Relaxed point defects in TeSe3O (P1)

Each is one defect in a periodic cell, named by the atoms that it adds and removes. Nearby atoms may have rearranged, and its site needn't be the most stable one. Unless it was free, the lattice is the bulk crystal's, which may come from another functional.

Nb in place of one Te atom (NbO10Se30Te9, charge -1), loosely relaxed in r2SCAN+rVV10:
50
Lattice="9.1605 -6.2425 -0.076 5.6038 2.0415 -9.6879 6.6938 4.06 9.563" pbc="T T T"
Se 12.073 -2.293 -9.062
Se 4.692 1.342 -7.419
Se 9.055 1.366 -7.39
Se 14.506 -1.529 -6.345
Se 10.259 -1.429 -6.326
Se 10.888 -3.666 -5.903
Se 5.992 2.471 -5.895
Se 12.975 -0.856 -4.647
Se 8.857 -0.782 -4.513
O 14.714 -3.491 -3.002
Se 14.419 -0.1 -2.908
Se 5.924 -0.141 -2.828
Se 10.366 -0.066 -2.842
Nb 14.476 -2.481 -1.608
Te 14.14 3.549 -1.57
Te 10.501 -2.559 -1.519
Te 6.185 -2.511 -1.492
O 12.395 -2.471 -1.354
Te 9.708 3.656 -1.439
O 11.551 3.9 -1.265
O 8.036 -2.238 -1.217
O 16.215 -2.004 -1.041
Te 17.079 -0.016 -0.229
Te 8.672 -0.073 -0.109
Te 4.285 0.013 -0.143
O 13.771 4.809 -0.093
O 5.795 -1.292 0.016
O 10.225 -1.343 0.005
O 18.571 -1.341 -0.038
Te 13.116 -0.062 -0.021
Se 10.681 -4.381 0.531
Se 14.583 1.901 0.541
Se 5.686 1.962 0.495
Se 9.967 1.923 0.682
Se 16.195 -0.754 2.181
Se 7.775 -0.746 2.296
Se 12.054 -0.622 2.38
Se 13.081 -3.446 3.274
Se 12.662 2.748 3.295
Se 8.166 2.752 3.306
Se 4.749 0.586 3.743
Se 8.999 0.569 3.767
Se 13.393 0.56 3.857
Se 11.138 3.276 5.032
Se 11.585 -2.939 5.058
Se 6.692 3.309 5.094
Se 8.232 3.986 6.74
Se 13.06 -2.209 6.754
O 10.375 1.801 8.191
Te 15.808 -2.204 9.32

Nb in place of one Te atom (NbO10Se30Te9, charge +1), loosely relaxed in r2SCAN+rVV10:
50
Lattice="9.1605 -6.2425 -0.076 5.6038 2.0415 -9.6879 6.6938 4.06 9.563" pbc="T T T"
Se 12.207 -2.279 -9.057
Se 4.71 1.316 -7.369
Se 8.989 1.36 -7.355
Se 10.149 -1.4 -6.353
Se 14.465 -1.587 -6.213
Se 10.95 -3.579 -5.881
Se 5.938 2.405 -5.754
Se 8.688 -0.874 -4.555
Se 12.921 -0.906 -4.553
O 15.024 -3.327 -2.942
Se 10.222 -0.166 -2.903
Se 5.899 -0.153 -2.803
Se 14.269 -0.038 -2.797
Te 9.828 3.777 -1.687
Nb 14.426 -2.409 -1.586
Te 10.511 -2.606 -1.542
Te 6.1 -2.502 -1.406
O 11.648 3.889 -1.444
O 12.395 -2.473 -1.346
O 8.008 -2.138 -1.082
O 15.921 -1.728 -0.659
O 18.564 -1.402 -0.174
Te 8.528 -0.25 -0.213
Te 17.118 -0.029 -0.175
Te 9.159 -6.17 -0.134
O 10.209 -1.328 -0.063
Te 4.279 0.047 -0.066
Te 12.324 0.521 -0.096
O 13.825 4.872 -0.138
O 5.793 -1.27 0.093
Se 5.7 2.004 0.536
Se 10.708 -4.331 0.621
Se 10.125 1.859 0.573
Se 14.221 1.949 0.558
Se 12.141 -0.796 2.232
Se 16.402 -0.815 2.209
Se 7.736 -0.825 2.264
Se 13.221 -3.546 3.259
Se 8.434 2.605 3.275
Se 12.592 2.62 3.31
Se 13.493 0.446 3.643
Se 9.085 0.374 3.72
Se 4.744 0.482 3.807
Se 11.678 -2.923 4.954
Se 6.955 3.256 5.003
Se 11.128 3.119 5.097
Se 13.16 -2.168 6.627
Se 8.405 4.049 6.673
Te 8.593 1.657 8.016
O 10.433 1.743 8.346

Nb in place of one Te atom (NbO10Se30Te9, atomic moments summing to 0.6 μB), loosely relaxed in r2SCAN+rVV10:
50
Lattice="9.1605 -6.2425 -0.076 5.6038 2.0415 -9.6879 6.6938 4.06 9.563" pbc="T T T"
Se 12.181 -2.29 -9.066
Se 4.68 1.34 -7.373
Se 9.011 1.378 -7.4
Se 10.188 -1.389 -6.367
Se 14.48 -1.549 -6.281
Se 10.886 -3.599 -5.887
Se 5.946 2.448 -5.787
Se 12.927 -0.872 -4.614
Se 8.75 -0.797 -4.567
O 14.974 -3.325 -2.97
Se 10.281 -0.121 -2.909
Se 5.915 -0.165 -2.844
Se 14.277 -0.038 -2.834
Te 10.439 -2.595 -1.557
Nb 14.389 -2.432 -1.594
O 12.356 -2.534 -1.451
Te 9.782 3.667 -1.515
Te 6.193 -2.541 -1.445
O 11.611 3.862 -1.296
O 8.057 -2.21 -1.198
O 15.933 -1.758 -0.725
Te 8.641 -0.095 -0.168
Te 17.089 -0.026 -0.221
O 18.529 -1.4 -0.084
O 10.247 -1.318 -0.064
Te 4.301 -0.004 -0.144
O 13.805 4.822 -0.093
O 5.817 -1.298 0.042
Te 12.819 0.157 -0.047
Se 5.674 1.983 0.474
Se 10.682 -4.348 0.567
Se 9.978 1.913 0.62
Se 14.484 1.876 0.56
Se 16.29 -0.766 2.185
Se 7.791 -0.768 2.253
Se 12.109 -0.705 2.363
Se 8.275 2.686 3.246
Se 13.152 -3.516 3.294
Se 12.62 2.715 3.277
Se 9.076 0.494 3.72
Se 4.753 0.515 3.757
Se 13.414 0.542 3.816
Se 11.668 -2.959 5.058
Se 11.117 3.196 5.05
Se 6.841 3.267 5.054
Se 13.143 -2.213 6.74
Se 8.33 4 6.721
Te 8.565 1.577 8.071
O 10.411 1.748 8.267
Te 15.838 -2.163 9.396

Nb in place of one Te atom (NbO10Se30Te9, charge -2, atomic moments summing to 0.8 μB), loosely relaxed in r2SCAN+rVV10:
50
Lattice="9.1605 -6.2425 -0.076 5.6038 2.0415 -9.6879 6.6938 4.06 9.563" pbc="T T T"
Se 12.008 -2.228 -8.927
Se 8.912 1.324 -7.574
Se 4.837 1.401 -7.343
Se 14.335 -1.239 -6.374
Se 10.148 -1.439 -6.323
Se 10.922 -3.658 -5.899
Se 15.654 -2.913 -5.314
Se 17.381 -1.455 -4.599
Se 8.662 -0.788 -4.599
Se 12.838 -0.682 -4.605
Se 14.379 -0.004 -2.963
Se 10.055 0.204 -2.956
Se 5.787 -0.212 -2.944
Te 14.751 -2.57 -1.679
Te 9.794 3.763 -1.654
Te 10.458 -2.787 -1.481
Te 6.109 -2.638 -1.493
O 16.604 -2.241 -1.475
O 7.939 -2.307 -1.365
O 12.291 -2.444 -1.235
O 11.677 3.924 -1.145
Te 8.593 -0.113 -0.46
Te 4.178 -0.104 -0.327
Te 12.871 -0.156 -0.241
Te 17.243 -0.016 -0.237
O 13.738 4.876 -0.181
O 10.08 -1.388 -0.15
O 14.449 -1.366 -0.144
O 5.744 -1.318 -0.078
Nb 11.915 5.73 -0.108
O 18.684 -1.416 -0.048
Se 10.102 1.757 0.331
Se 10.34 -4.527 0.358
Se 5.815 1.815 0.378
Se 14.322 1.787 0.475
Se 7.599 -0.73 2.007
Se 12.052 -0.818 2.219
Se 16.294 -0.768 2.168
Se 12.453 2.711 3.131
Se 13.219 -3.695 3.213
Se 8.311 2.619 3.161
Se 8.963 0.376 3.533
Se 4.797 0.322 3.556
Se 13.267 0.506 3.679
Se 10.974 3.185 4.92
Se 6.851 3.195 4.972
Se 8.326 3.958 6.635
Se 13.845 -1.917 7.257
Te 8.454 1.588 8.073
O 10.311 1.851 8.39
